Relaxed surfaces of Sr2NiGa (R3m)

Miller indices refer to the conventional cell with roughly a = 4.3 Å, c = 24.1 Å. A slab's termination, or an adsorbate's site, needn't be the most stable one. Unless it was free, the lattice is the bulk crystal's, which may come from another functional.

A (0001) slab (2 Ga, 2 Ni and 4 Sr atoms), relaxed in r2SCAN+rVV10 with the first 2 atoms held:
8
Lattice="4.2208 0 0 -2.1104 3.6553 0 0 0 27.6962" pbc="T T F"
Sr 0 0 11.866
Sr 0 2.437 15.83
Sr 0 0 7.793
Ni 2.11 1.218 9.741
Ga 0 2.437 9.805
Ga 2.11 1.218 17.892
Ni 0 0 17.952
Sr 0 2.437 19.902
